Relaxed structures from a DFT study of O on C's site in C (Fd-3m)

They can include metastable forms, forms that only their symmetry keeps from distorting, and reference structures, such as a clean host or a free molecule. Many lattices were held, and may come from another functional. Learned potentials proposed many of the starting structures, and made any amorphous part.

A supercell with the defect (215 C and 1 O atoms, charge -1, net moment 1 μB), relaxed in HSE06:
216
Lattice="0 0 10.6793 0 -10.6793 0 10.6793 0 0" pbc="T T T"
C 4.179 -6.829 0.29
C 0.445 -10.237 0.444
C 4.005 -10.236 0.443
C 7.57 -10.243 0.445
C 2.224 -8.451 0.444
C 5.811 -8.477 0.445
C 9.336 -8.462 0.441
C 0.409 -6.686 0.434
C 7.565 -6.676 0.443
C 2.095 -4.91 0.445
C 9.334 -4.893 0.443
C 0.426 -3.106 0.448
C 7.566 -3.111 0.447
C 2.226 -1.34 0.448
C 5.786 -1.336 0.448
C 9.343 -1.333 0.446
C 5.787 -4.896 0.451
C 4.007 -3.136 0.467
C 6.688 -9.358 1.332
C 10.223 -9.355 1.333
C 3.113 -9.34 1.33
C 1.282 -7.59 1.33
C 4.92 -7.573 1.315
C 8.45 -7.568 1.333
O 2.708 -5.84 1.28
C 6.676 -5.784 1.336
C 10.214 -5.786 1.334
C 1.295 -3.992 1.341
C 8.451 -4.002 1.336
C 3.115 -2.233 1.339
C 6.692 -2.208 1.34
C 10.227 -2.219 1.336
C 1.336 -0.446 1.334
C 4.893 -0.445 1.335
C 8.459 -0.445 1.335
C 4.919 -3.996 1.368
C 2.225 -10.232 2.222
C 5.784 -10.232 2.223
C 9.342 -10.238 2.224
C 0.419 -8.472 2.221
C 7.565 -8.457 2.225
C 4.003 -8.435 2.205
C 2.095 -6.674 2.209
C 5.787 -6.668 2.223
C 9.334 -6.676 2.226
C 0.416 -4.887 2.232
C 7.566 -4.892 2.227
C 2.23 -3.125 2.226
C 5.815 -3.089 2.222
C 9.338 -3.109 2.228
C 0.447 -1.335 2.226
C 4.006 -1.334 2.227
C 7.572 -1.324 2.225
C 4.177 -4.748 2.371
C 1.33 -9.342 3.108
C 4.891 -9.333 3.107
C 8.453 -9.345 3.115
C 6.675 -7.56 3.112
C 10.222 -7.568 3.116
C 3.111 -7.522 3.072
C 1.295 -5.778 3.128
C 4.919 -5.751 3.123
C 8.451 -5.783 3.117
C 3.151 -3.998 3.121
C 6.686 -3.998 3.121
C 10.222 -3.999 3.12
C 1.34 -2.228 3.115
C 4.9 -2.217 3.118
C 8.455 -2.219 3.118
C 3.115 -0.442 3.113
C 6.675 -0.44 3.116
C 10.236 -0.445 3.115
C 0.446 -10.233 4.004
C 4.005 -10.227 3.999
C 7.563 -10.232 4.004
C 9.34 -8.456 4.006
C 2.222 -8.435 3.984
C 5.783 -8.448 4
C 0.427 -6.671 4.013
C 4.007 -6.653 3.984
C 7.566 -6.673 4.009
C 2.23 -4.893 3.995
C 5.815 -4.897 4.03
C 9.338 -4.892 4.01
C 0.446 -3.114 4.006
C 4.003 -3.094 4.025
C 7.569 -3.11 4.009
C 2.228 -1.332 4.007
C 5.785 -1.329 4.006
C 9.347 -1.333 4.006
C 3.115 -9.333 4.882
C 6.673 -9.341 4.892
C 10.234 -9.344 4.893
C 1.332 -7.559 4.889
C 4.891 -7.555 4.883
C 8.454 -7.564 4.895
C 3.115 -5.78 4.886
C 6.692 -5.78 4.912
C 10.227 -5.783 4.9
C 1.34 -4.005 4.891
C 4.9 -4.001 4.903
C 8.455 -4.002 4.901
C 3.12 -2.211 4.909
C 6.674 -2.222 4.897
C 10.237 -2.223 4.896
C 1.336 -0.443 4.893
C 4.895 -0.439 4.895
C 8.455 -0.443 4.895
C 2.225 -10.23 5.779
C 5.784 -10.232 5.782
C 9.345 -10.234 5.784
C 0.446 -8.454 5.781
C 7.563 -8.454 5.782
C 4.005 -8.448 5.776
C 2.226 -6.671 5.779
C 5.786 -6.671 5.783
C 9.344 -6.674 5.786
C 0.447 -4.893 5.784
C 4.006 -4.893 5.785
C 7.572 -4.895 5.795
C 2.228 -3.112 5.787
C 5.785 -3.113 5.791
C 9.347 -3.113 5.787
C 0.447 -1.334 5.785
C 4.004 -1.328 5.792
C 7.565 -1.334 5.785
C 1.335 -9.344 6.671
C 4.894 -9.344 6.668
C 8.454 -9.345 6.672
C 3.115 -7.563 6.67
C 6.674 -7.565 6.67
C 10.236 -7.565 6.672
C 1.336 -5.785 6.673
C 4.893 -5.784 6.674
C 8.459 -5.784 6.674
C 3.115 -4.006 6.677
C 6.675 -4.004 6.68
C 10.236 -4.005 6.675
C 1.336 -2.226 6.676
C 4.895 -2.225 6.681
C 8.455 -2.225 6.676
C 3.117 -0.444 6.675
C 6.674 -0.445 6.674
C 10.235 -0.445 6.674
C 0.446 -10.236 7.563
C 4.004 -10.24 7.559
C 7.564 -10.236 7.563
C 2.226 -8.457 7.56
C 5.785 -8.456 7.558
C 9.346 -8.456 7.561
C 0.445 -6.676 7.561
C 4.005 -6.676 7.562
C 7.57 -6.675 7.555
C 2.225 -4.897 7.567
C 5.784 -4.897 7.567
C 9.342 -4.896 7.561
C 0.446 -3.115 7.566
C 4.005 -3.12 7.572
C 7.563 -3.115 7.567
C 2.225 -1.34 7.569
C 5.784 -1.337 7.567
C 9.345 -1.336 7.565
C 3.117 -9.357 8.442
C 4.899 -7.569 8.445
C 8.453 -7.568 8.447
C 6.688 -5.787 8.441
C 10.223 -5.786 8.444
C 6.674 -9.347 8.451
C 10.235 -9.347 8.451
C 1.336 -7.566 8.454
C 3.113 -5.789 8.459
C 1.33 -4.011 8.457
C 4.891 -4.012 8.466
C 8.453 -4.005 8.454
C 3.115 -2.237 8.466
C 6.673 -2.228 8.458
C 10.234 -2.226 8.455
C 4.894 -0.451 8.455
C 1.335 -0.449 8.455
C 8.454 -0.447 8.454
C 2.226 -10.239 9.342
C 5.785 -10.241 9.342
C 9.346 -10.238 9.342
C 0.443 -8.457 9.342
C 4.003 -8.477 9.322
C 7.568 -8.459 9.339
C 2.224 -6.675 9.347
C 5.811 -6.674 9.322
C 9.336 -6.678 9.337
C 0.419 -4.898 9.327
C 7.565 -4.895 9.342
C 9.34 -3.113 9.343
C 0.446 -1.339 9.345
C 7.563 -1.337 9.345
C 4.003 -4.914 9.363
C 2.222 -3.136 9.364
C 5.783 -3.12 9.351
C 4.005 -1.343 9.35
C 4.899 -9.353 10.23
C 8.453 -9.351 10.231
C 1.336 -9.345 10.232
C 3.136 -7.578 10.22
C 6.685 -7.571 10.228
C 10.217 -7.572 10.226
C 1.282 -5.789 10.208
C 4.92 -5.804 10.226
C 8.45 -5.786 10.231
C 6.675 -4.008 10.239
C 10.222 -4.004 10.231
C 1.332 -2.23 10.24
C 4.891 -2.236 10.244
C 8.454 -2.225 10.234
C 3.115 -0.449 10.235
C 6.674 -0.45 10.234
C 10.236 -0.448 10.233
C 3.111 -4.048 10.277
